Relaxed structures from a DFT study of CCHCHCCHCHCHCO adsorbed on Rh(211)

They can include metastable forms and reference structures, such as a clean host or a free molecule. Learned potentials proposed many of the starting structures, and made any amorphous part.

A slab (C8H5ORh72), relaxed in rev-vdW-DF2 with the first 36 atoms held:
86
Lattice="10.4379 0 0 -2.0876 10.227 0 0 0 25" pbc="T T F"
Rh 9.394 0.852 6
Rh 7.307 2.557 6
Rh 5.219 4.261 6
Rh 3.131 5.966 6
Rh 1.044 7.67 6
Rh -1.044 9.375 6
Rh 3.479 0 6.778
Rh 1.392 1.704 6.778
Rh -0.696 3.409 6.778
Rh 7.654 5.114 6.778
Rh 5.567 6.818 6.778
Rh 3.479 8.523 6.778
Rh 5.915 0.852 7.556
Rh 3.827 2.557 7.556
Rh 1.74 4.261 7.556
Rh -0.348 5.966 7.556
Rh 8.002 7.67 7.556
Rh 5.915 9.375 7.556
Rh 0 0 8.334
Rh 8.35 1.704 8.334
Rh 6.263 3.409 8.334
Rh 4.175 5.114 8.334
Rh 2.088 6.818 8.334
Rh 0 8.523 8.334
Rh 2.436 0.852 9.112
Rh 0.348 2.557 9.112
Rh 8.698 4.261 9.112
Rh 6.611 5.966 9.112
Rh 4.523 7.67 9.112
Rh 2.436 9.375 9.112
Rh 6.959 0 9.89
Rh 4.871 1.704 9.89
Rh 2.783 3.409 9.89
Rh 0.696 5.114 9.89
Rh -1.392 6.818 9.89
Rh 6.959 8.523 9.89
Rh 9.388 0.845 10.642
Rh -1.05 9.353 10.648
Rh 7.305 2.543 10.659
Rh 5.209 4.25 10.654
Rh 3.121 5.951 10.652
Rh 1.041 7.659 10.652
Rh 1.378 1.678 11.396
Rh 9.72 3.384 11.406
Rh 7.63 5.098 11.398
Rh 5.526 6.809 11.439
Rh 3.471 8.5 11.443
Rh 1.389 10.192 11.422
Rh 5.927 0.846 12.178
Rh 3.85 2.544 12.188
Rh 1.748 4.256 12.172
Rh -0.348 5.97 12.175
Rh 7.984 7.669 12.184
Rh 5.891 9.36 12.165
Rh 0.014 0.048 13.035
Rh 6.279 3.387 13.011
Rh 4.198 5.091 13.029
Rh 2.07 6.801 12.999
Rh -0.027 8.54 13.023
Rh 8.364 1.72 13.165
Rh 2.437 0.878 13.689
Rh 0.383 2.606 13.713
Rh 8.695 4.281 13.71
Rh 6.629 5.951 13.69
Rh 2.378 9.335 13.783
Rh 4.463 7.544 13.886
Rh 2.761 3.409 14.414
Rh 0.672 5.092 14.415
Rh 9.051 6.757 14.415
Rh 4.852 1.768 14.452
Rh 7.1 8.487 14.509
C 9.029 0.455 14.595
Rh 4.837 10.191 14.582
C 9.612 -0.001 15.843
C 3.427 7.521 15.849
C 2.558 8.689 15.846
C 3.135 10.004 15.752
H 2.946 6.556 16.034
C 5.555 8.858 15.954
C 4.832 7.61 16.078
H 0.179 0.301 16.155
O 4.773 0.837 16.318
H 1.565 8.586 16.302
H 5.343 6.735 16.494
C 6.787 9.241 16.571
H 7.205 8.751 17.455

A slab (C8H5ORh72), relaxed in rev-vdW-DF2 with the first 36 atoms held:
86
Lattice="10.4379 0 0 -2.0876 10.227 0 0 0 25" pbc="T T F"
Rh 9.394 0.852 6
Rh 7.307 2.557 6
Rh 5.219 4.261 6
Rh 3.131 5.966 6
Rh 1.044 7.67 6
Rh -1.044 9.375 6
Rh 3.479 0 6.778
Rh 1.392 1.704 6.778
Rh -0.696 3.409 6.778
Rh 7.654 5.114 6.778
Rh 5.567 6.818 6.778
Rh 3.479 8.523 6.778
Rh 5.915 0.852 7.556
Rh 3.827 2.557 7.556
Rh 1.74 4.261 7.556
Rh -0.348 5.966 7.556
Rh 8.002 7.67 7.556
Rh 5.915 9.375 7.556
Rh 0 0 8.334
Rh 8.35 1.704 8.334
Rh 6.263 3.409 8.334
Rh 4.175 5.114 8.334
Rh 2.088 6.818 8.334
Rh 0 8.523 8.334
Rh 2.436 0.852 9.112
Rh 0.348 2.557 9.112
Rh 8.698 4.261 9.112
Rh 6.611 5.966 9.112
Rh 4.523 7.67 9.112
Rh 2.436 9.375 9.112
Rh 6.959 0 9.89
Rh 4.871 1.704 9.89
Rh 2.783 3.409 9.89
Rh 0.696 5.114 9.89
Rh -1.392 6.818 9.89
Rh 6.959 8.523 9.89
Rh 7.325 2.532 10.616
Rh 5.201 4.257 10.624
Rh 1.045 7.664 10.649
Rh -1.047 9.377 10.634
Rh 9.392 0.841 10.651
Rh 3.125 5.954 10.665
Rh 1.359 1.7 11.441
Rh 9.729 3.389 11.436
Rh 7.656 5.098 11.409
Rh 5.552 6.793 11.414
Rh 3.465 8.508 11.394
Rh 1.37 10.209 11.4
Rh 5.906 0.857 12.17
Rh 3.799 2.544 12.184
Rh 1.733 4.25 12.199
Rh -0.351 5.961 12.174
Rh 8.018 7.666 12.172
Rh 5.917 9.389 12.184
Rh 6.229 3.435 12.901
Rh 2.075 6.799 13.029
Rh -0.003 8.517 13.019
Rh 8.354 10.196 12.995
Rh 8.297 1.739 13.078
Rh 4.148 5.105 13.227
Rh 2.457 0.81 13.706
Rh 4.469 7.699 13.702
Rh 2.407 9.362 13.699
Rh 6.582 5.982 13.797
Rh 0.328 2.444 13.898
Rh 8.656 4.261 13.924
Rh 2.74 3.283 14.45
Rh 8.997 6.886 14.437
Rh 6.885 8.498 14.399
Rh 4.8 10.136 14.43
Rh 4.949 1.742 14.515
C 5.585 4.408 14.51
Rh 0.725 5.055 14.487
C 8.063 2.581 14.986
C 9.29 1.947 15.512
C 5.67 3.454 15.604
C 6.776 2.505 15.716
H 9.236 0.875 15.757
C 9.392 4.901 15.763
C -0.013 2.643 16.044
C -0.002 4.074 16.301
O 8.927 5.965 16.304
H 5.071 3.623 16.509
H 0.708 2.041 16.604
H 6.83 1.996 16.688
H 0.543 4.44 17.18

A slab (C8H5ORh72), relaxed in rev-vdW-DF2 with the first 36 atoms held:
86
Lattice="10.4379 0 0 -2.0876 10.227 0 0 0 25" pbc="T T F"
Rh 9.394 0.852 6
Rh 7.307 2.557 6
Rh 5.219 4.261 6
Rh 3.131 5.966 6
Rh 1.044 7.67 6
Rh -1.044 9.375 6
Rh 3.479 0 6.778
Rh 1.392 1.704 6.778
Rh -0.696 3.409 6.778
Rh 7.654 5.114 6.778
Rh 5.567 6.818 6.778
Rh 3.479 8.523 6.778
Rh 5.915 0.852 7.556
Rh 3.827 2.557 7.556
Rh 1.74 4.261 7.556
Rh -0.348 5.966 7.556
Rh 8.002 7.67 7.556
Rh 5.915 9.375 7.556
Rh 0 0 8.334
Rh 8.35 1.704 8.334
Rh 6.263 3.409 8.334
Rh 4.175 5.114 8.334
Rh 2.088 6.818 8.334
Rh 0 8.523 8.334
Rh 2.436 0.852 9.112
Rh 0.348 2.557 9.112
Rh 8.698 4.261 9.112
Rh 6.611 5.966 9.112
Rh 4.523 7.67 9.112
Rh 2.436 9.375 9.112
Rh 6.959 0 9.89
Rh 4.871 1.704 9.89
Rh 2.783 3.409 9.89
Rh 0.696 5.114 9.89
Rh -1.392 6.818 9.89
Rh 6.959 8.523 9.89
Rh 7.311 2.541 10.632
Rh 5.204 4.255 10.629
Rh -1.061 9.364 10.649
Rh 9.386 0.843 10.653
Rh 3.13 5.95 10.668
Rh 1.044 7.663 10.65
Rh 1.355 1.698 11.445
Rh 9.729 3.392 11.439
Rh 7.648 5.088 11.418
Rh 5.55 6.797 11.405
Rh 3.464 8.505 11.391
Rh 1.366 10.208 11.401
Rh 5.909 0.838 12.164
Rh 3.808 2.544 12.155
Rh 1.727 4.248 12.199
Rh -0.345 5.958 12.178
Rh 8.012 7.665 12.181
Rh 5.911 9.397 12.187
Rh 6.227 3.455 12.947
Rh 2.083 6.793 13.022
Rh 0.004 8.518 13.016
Rh -2.077 10.211 12.999
Rh 8.285 1.746 13.068
Rh 4.206 5.141 13.156
Rh 2.446 0.816 13.706
Rh 6.622 6.03 13.71
Rh 4.496 7.69 13.702
Rh 2.411 9.337 13.694
Rh 0.338 2.459 13.892
Rh 8.634 4.269 13.939
Rh 2.836 3.36 14.442
Rh 9.009 6.898 14.441
Rh 6.904 8.531 14.406
Rh 4.806 10.149 14.439
Rh 4.861 1.625 14.498
Rh 0.737 5.061 14.483
C 4.994 3.748 14.557
C 8.084 2.559 14.999
C 9.342 1.955 15.505
H 9.313 0.881 15.744
C 5.615 3.193 15.749
C 6.858 2.441 15.796
C 9.387 4.915 15.764
C 0.018 2.674 16.046
C 0.007 4.104 16.3
O 8.923 5.982 16.306
H 0.756 2.087 16.601
H 5.091 3.286 16.71
H 7.009 1.953 16.77
H 0.55 4.482 17.175

A slab (C8H5ORh72), relaxed in rev-vdW-DF2 with the first 36 atoms held:
86
Lattice="10.4379 0 0 -2.0876 10.227 0 0 0 25" pbc="T T F"
Rh 9.394 0.852 6
Rh 7.307 2.557 6
Rh 5.219 4.261 6
Rh 3.131 5.966 6
Rh 1.044 7.67 6
Rh -1.044 9.375 6
Rh 3.479 0 6.778
Rh 1.392 1.704 6.778
Rh -0.696 3.409 6.778
Rh 7.654 5.114 6.778
Rh 5.567 6.818 6.778
Rh 3.479 8.523 6.778
Rh 5.915 0.852 7.556
Rh 3.827 2.557 7.556
Rh 1.74 4.261 7.556
Rh -0.348 5.966 7.556
Rh 8.002 7.67 7.556
Rh 5.915 9.375 7.556
Rh 0 0 8.334
Rh 8.35 1.704 8.334
Rh 6.263 3.409 8.334
Rh 4.175 5.114 8.334
Rh 2.088 6.818 8.334
Rh 0 8.523 8.334
Rh 2.436 0.852 9.112
Rh 0.348 2.557 9.112
Rh 8.698 4.261 9.112
Rh 6.611 5.966 9.112
Rh 4.523 7.67 9.112
Rh 2.436 9.375 9.112
Rh 6.959 0 9.89
Rh 4.871 1.704 9.89
Rh 2.783 3.409 9.89
Rh 0.696 5.114 9.89
Rh -1.392 6.818 9.89
Rh 6.959 8.523 9.89
Rh -1.048 9.367 10.647
Rh 9.38 0.845 10.655
Rh 7.289 2.557 10.684
Rh 5.207 4.249 10.657
Rh 3.116 5.947 10.655
Rh 1.036 7.657 10.66
Rh 1.365 1.684 11.403
Rh 9.712 3.395 11.427
Rh 7.649 5.09 11.415
Rh 5.537 6.776 11.4
Rh 3.472 8.503 11.383
Rh 1.387 10.215 11.386
Rh 5.916 0.846 12.177
Rh 3.812 2.547 12.156
Rh 1.727 4.264 12.207
Rh -0.341 5.967 12.195
Rh 8.023 7.676 12.174
Rh 5.921 9.365 12.174
Rh 8.339 1.696 13.035
Rh 2.103 6.81 13.024
Rh 0.008 8.519 13.007
Rh -2.079 10.211 13.033
Rh 4.191 5.111 13.127
Rh 6.282 3.423 13.203
Rh 2.409 0.81 13.691
Rh 0.352 2.495 13.682
Rh 6.61 6.047 13.68
Rh 4.509 7.687 13.698
Rh 2.416 9.319 13.675
Rh 8.757 4.225 13.831
Rh 4.796 1.587 14.427
Rh 6.93 8.558 14.424
Rh 4.813 10.178 14.41
Rh 2.779 3.328 14.46
Rh 0.76 5.066 14.485
Rh 9.009 6.805 14.562
C 4.735 3.772 14.656
C 5.965 3.932 15.356
C 6.612 5.257 15.589
C 8.08 5.278 15.608
H 6.335 3.093 15.973
C 8.947 4.252 16.065
H 6.079 5.96 16.246
C -0.297 7.042 16.216
C -0.089 4.523 16.389
H 8.534 3.321 16.475
C 0.478 5.831 16.492
O -0.215 8.127 16.744
H 0.45 3.711 16.883
H 1.4 5.97 17.067
